Relaxed crystal structures

Hf2Ga3 (Fdd2), relaxed in PBE:
{"group": "Fdd2", "cell": {"a": 9.449, "b": 13.683, "c": 5.512}, "sites": [["Hf", "16b", 0.0666, 0.1975, 0], ["Ga", "8a", 0, 0, 0.1249], ["Ga", "16b", 0.069, 0.1141, 0.5113]]}

HfAuGa (P-6m2), relaxed in PBE:
{"group": "P-6m2", "cell": {"a": 4.371, "c": 6.711}, "sites": [["Hf", "1a", 0, 0, 0], ["Hf", "1b", 0, 0, 0.5], ["Au", "2h", "1/3", "2/3", 0.2864], ["Ga", "2i", "2/3", "1/3", 0.2115]]}

HfGa3 (I4/mmm), relaxed in PBE:
{"group": "I4/mmm", "cell": {"a": 3.9, "c": 9.096}, "sites": [["Hf", "2a", 0, 0, 0], ["Ga", "2b", 0, 0, 0.5], ["Ga", "4d", 0, 0.5, 0.25]]}

HfGa4 (Cmcm), relaxed in PBE:
{"group": "Cmcm", "cell": {"a": 3.925, "b": 22.151, "c": 4.027}, "sites": [["Hf", "4c", 0, 0.1469, 0.25], ["Ga", "4c", 0, 0.3464, 0.25], ["Ga", "4c", 0, 0.7503, 0.25], ["Ga", "4c", 0, 0.5456, 0.25], ["Ga", "4c", 0, 0.9462, 0.25]]}

HfGa4 (C2/m), no spin, relaxed in PBE:
{"group": "C2/m", "cell": {"a": 5.554, "b": 5.624, "c": 11.302, "beta": 96.75}, "sites": [["Hf", "4i", 0.2958, 0, 0.2028], ["Ga", "4i", 0.7942, 0, 0.1961], ["Ga", "4g", 0, 0.2483, 0], ["Ga", "8j", 0.0981, 0.2484, 0.396]]}

HfGa4 (P4/nmm), relaxed in PBE:
{"group": "P4/nmm", "origin": 2, "cell": {"a": 3.933, "c": 11.498}, "sites": [["Hf", "2c", 0.25, 0.25, 0.1968], ["Ga", "2a", 0.75, 0.25, 0], ["Ga", "2c", 0.25, 0.25, 0.797], ["Ga", "4f", 0.75, 0.25, 0.3887]]}

HfGa4 (P4/mmm), relaxed in PBE:
{"group": "P4/mmm", "cell": {"a": 4.058, "c": 10.919}, "sites": [["Hf", "2g", 0, 0, 0.1838], ["Ga", "2f", 0, 0.5, 0], ["Ga", "2h", 0.5, 0.5, 0.2006], ["Ga", "4i", 0, 0.5, 0.3845]]}

HfGa3 (Pm-3m), no spin, relaxed in PBE:
{"group": "Pm-3m", "cell": {"a": 4.109}, "sites": [["Hf", "1a", 0, 0, 0], ["Ga", "3c", 0, 0.5, 0.5]]}

HfGa3 (I4/mmm), relaxed in PBE:
{"group": "I4/mmm", "cell": {"a": 3.972, "c": 17.501}, "sites": [["Hf", "4e", 0, 0, 0.1189], ["Ga", "4c", 0, 0.5, 0], ["Ga", "4d", 0, 0.5, 0.25], ["Ga", "4e", 0, 0, 0.3764]]}

Hf3Ga11 (P4/mmm), relaxed in PBE:
{"group": "P4/mmm", "cell": {"a": 4.056, "c": 15.137}, "sites": [["Hf", "1a", 0, 0, 0], ["Ga", "1c", 0.5, 0.5, 0], ["Ga", "4i", 0, 0.5, 0.1379], ["Hf", "2g", 0, 0, 0.2702], ["Ga", "2h", 0.5, 0.5, 0.285], ["Ga", "4i", 0, 0.5, 0.4162]]}

Hf2ZnGa5 (P4/mmm), relaxed in PBE:
{"group": "P4/mmm", "cell": {"a": 4.109, "c": 8.068}, "sites": [["Hf", "1a", 0, 0, 0], ["Hf", "1b", 0, 0, 0.5], ["Zn", "1c", 0.5, 0.5, 0], ["Ga", "1d", 0.5, 0.5, 0.5], ["Ga", "4i", 0, 0.5, 0.2451]]}

Hf3Ga9Ge2 (P4/mmm), relaxed in PBE:
{"group": "P4/mmm", "cell": {"a": 4.002, "c": 15.671}, "sites": [["Hf", "1a", 0, 0, 0], ["Ga", "1c", 0.5, 0.5, 0], ["Ga", "4i", 0, 0.5, 0.1354], ["Hf", "2g", 0, 0, 0.2672], ["Ge", "2h", 0.5, 0.5, 0.2855], ["Ga", "4i", 0, 0.5, 0.418]]}

HfTaGa6 (Fm-3m), no spin, relaxed in PBE:
{"group": "Fm-3m", "cell": {"a": 8.144}, "sites": [["Hf", "4a", 0, 0, 0], ["Ta", "4b", 0.5, 0.5, 0.5], ["Ga", "24d", 0, 0.25, 0.25]]}

Hf2Ga7 (P4/mmm), relaxed in PBE:
{"group": "P4/mmm", "cell": {"a": 4.064, "c": 19.302}, "sites": [["Ga", "2f", 0, 0.5, 0], ["Hf", "2g", 0, 0, 0.1069], ["Ga", "2h", 0.5, 0.5, 0.109], ["Ga", "4i", 0, 0.5, 0.2164], ["Hf", "2g", 0, 0, 0.3202], ["Ga", "2h", 0.5, 0.5, 0.332], ["Ga", "4i", 0, 0.5, 0.4342]]}
